Relaxed crystal structures

MgCdTe2 (P-4m2), relaxed in HSEsol:
{"group": "P-4m2", "cell": {"a": 4.572, "c": 6.435}, "sites": [["Mg", "1a", 0, 0, 0], ["Cd", "1c", 0.5, 0.5, 0.5], ["Te", "2g", 0, 0.5, 0.2461]]}

MgHgS2 (R-3m), relaxed in HSEsol:
{"group": "R-3m", "cell": {"a": 3.927, "c": 21.28}, "sites": [["Hg", "3a", 0, 0, 0], ["Mg", "3b", 0, 0, 0.5], ["S", "6c", 0, 0, 0.1077]]}

LuMgAuS3 (R3m), relaxed in HSEsol:
{"group": "R3m", "cell": {"a": 3.982, "c": 31.424}, "sites": [["Au", "3a", 0, 0, 0], ["S", "3a", 0, 0, 0.0725], ["Mg", "3a", 0, 0, 0.429], ["S", "3a", 0, 0, 0.5067], ["Lu", "3a", 0, 0, 0.2176], ["S", "3a", 0, 0, 0.9276]]}

MgAuSeI (Pmc21), relaxed in HSEsol:
{"group": "Pmc2_1", "cell": {"a": 4.402, "b": 8.174, "c": 7.076}, "sites": [["I", "2a", 0, 0.1526, 0], ["Mg", "2a", 0, 0.1693, 0.3891], ["Se", "2b", 0.5, 0.3017, 0.4936], ["Au", "2b", 0.5, 0.5031, 0.2474]]}

NaMgBSe3 (Pnma), relaxed in HSEsol:
{"group": "Pnma", "cell": {"a": 12.296, "b": 4.445, "c": 10.631}, "sites": [["Na", "4c", 0.4906, 0.25, 0.8426], ["Mg", "4c", 0.317, 0.25, 0.3227], ["B", "4c", 0.2013, 0.25, 0.0785], ["Se", "4c", 0.1139, 0.25, 0.9233], ["Se", "4c", 0.3597, 0.25, 0.0813], ["Se", "4c", 0.1249, 0.25, 0.2373]]}

LuMgHgAuS4 (P2/m), relaxed in HSEsol:
{"group": "P2/m", "cell": {"a": 6.746, "b": 3.952, "c": 7.554, "beta": 106.96}, "sites": [["Mg", "1a", 0, 0, 0], ["Lu", "1e", 0.5, 0.5, 0], ["Hg", "1f", 0, 0.5, 0.5], ["Au", "1g", 0.5, 0, 0.5], ["S", "2n", 0.9051, 0.5, 0.1818], ["S", "2m", 0.387, 0, 0.1859]]}

MgAu2HfS4 (C2/c), relaxed in HSEsol:
{"group": "C2/c", "cell": {"a": 15.206, "b": 7.498, "c": 6.432, "beta": 106.95}, "sites": [["Hf", "4e", 0, 0.1371, 0.25], ["Mg", "4e", 0, 0.622, 0.25], ["Au", "8f", 0.2492, 0.1229, 0.7435], ["S", "8f", 0.0927, 0.1198, 0.6476], ["S", "8f", 0.0946, 0.6265, 0.6512]]}

Lu2MgAu2Se5 (P3m1), relaxed in HSEsol:
{"group": "P3m1", "cell": {"a": 4.148, "c": 18.699}, "sites": [["Au", "1a", 0, 0, 0], ["Se", "1a", 0, 0, 0.1278], ["Mg", "1b", "1/3", "2/3", 0.1701], ["Se", "1b", "1/3", "2/3", 0.3071], ["Lu", "1a", 0, 0, 0.3858], ["Se", "1c", "2/3", "1/3", 0.4628], ["Au", "1c", "2/3", "1/3", 0.5904], ["Se", "1c", "2/3", "1/3", 0.718], ["Lu", "1b", "1/3", "2/3", 0.7951], ["Se", "1a", 0, 0, 0.8722]]}

LiMgBS3 (Cc), relaxed in HSEsol:
{"group": "Cc", "cell": {"a": 10.846, "b": 6.233, "c": 6.712, "beta": 90.07}, "sites": [["B", "4a", 0, 0.8461, 0], ["S", "4a", 0.003, 0.1311, 0.0273], ["S", "4a", 0.1403, 0.6872, 0.014], ["S", "4a", 0.8508, 0.7011, 0.0171], ["Mg", "4a", 0.3331, 0.8308, 0.8864], ["Li", "4a", 0.6602, 0.8357, 0.8762]]}

Li4MgPtS4 (C2/m), relaxed in HSEsol:
{"group": "C2/m", "cell": {"a": 17.196, "b": 3.516, "c": 7.793, "beta": 132.14}, "sites": [["Mg", "2a", 0, 0, 0], ["Pt", "2d", 0, 0.5, 0.5], ["S", "4i", 0.6325, 0, 0.2307], ["S", "4i", 0.12, 0, 0.7065], ["Li", "4i", 0.1817, 0, 0.5006], ["Li", "4i", 0.6713, 0, 0.9944]]}

Li4MgPtS4 (P-1), no spin, relaxed in HSEsol:
{"group": "P-1", "cell": {"a": 6.883, "b": 7.027, "c": 7.808, "alpha": 91.43, "beta": 67.82, "gamma": 75.7}, "sites": [["Mg", "2i", -0.0283, 0.2642, 0.0649], ["Pt", "1b", 0, 0, 0.5], ["Pt", "1g", 0, 0.5, 0.5], ["S", "2i", 0.2467, 0.9348, 0.0033], ["S", "2i", 0.2793, 0.4218, 0.9506], ["S", "2i", 0.246, 0.1882, 0.4681], ["S", "2i", 0.201, 0.7029, 0.5536], ["Li", "2i", 0.373, 0.1683, 0.1282], ["Li", "2i", 0.3251, 0.6572, 0.1569], ["Li", "2i", 0.329, 0.9678, 0.6902], ["Li", "2i", 0.3834, 0.3813, 0.6341]]}

K4MgPtS4 (Pccm), relaxed in HSE06:
{"group": "Pccm", "cell": {"a": 7.196, "b": 10.693, "c": 6.989}, "sites": [["Mg", "2e", 0, 0, 0.25], ["Pt", "2h", 0.5, 0.5, 0.25], ["S", "4q", 0.1807, 0.1144, 0], ["S", "4q", 0.7157, 0.4924, 0], ["K", "4q", 0.5896, 0.199, 0], ["K", "4k", 0, 0.3398, 0.25]]}

MgAu2ThS4 (C2/c), relaxed in HSE06:
{"group": "C2/c", "cell": {"a": 15.336, "b": 8.107, "c": 7.05, "beta": 108.29}, "sites": [["Th", "4e", 0, 0.1496, 0.25], ["Mg", "4e", 0, 0.6213, 0.25], ["Au", "8f", 0.2502, 0.1193, 0.7559], ["S", "8f", 0.0929, 0.1289, 0.6602], ["S", "8f", 0.0929, 0.6041, 0.6288]]}

MgAuAlS3 (R3m), relaxed in HSEsol:
{"group": "R3m", "cell": {"a": 3.762, "c": 30.774}, "sites": [["Au", "3a", 0, 0, 0], ["S", "3a", 0, 0, 0.0744], ["Al", "3a", 0, 0, 0.4388], ["S", "3a", 0, 0, 0.507], ["Mg", "3a", 0, 0, 0.2226], ["S", "3a", 0, 0, 0.9269]]}

MgAuInS3 (R3m), relaxed in HSEsol:
{"group": "R3m", "cell": {"a": 3.908, "c": 31.375}, "sites": [["Au", "3a", 0, 0, 0], ["S", "3a", 0, 0, 0.0728], ["Mg", "3a", 0, 0, 0.4313], ["S", "3a", 0, 0, 0.5093], ["In", "3a", 0, 0, 0.2191], ["S", "3a", 0, 0, 0.9278]]}
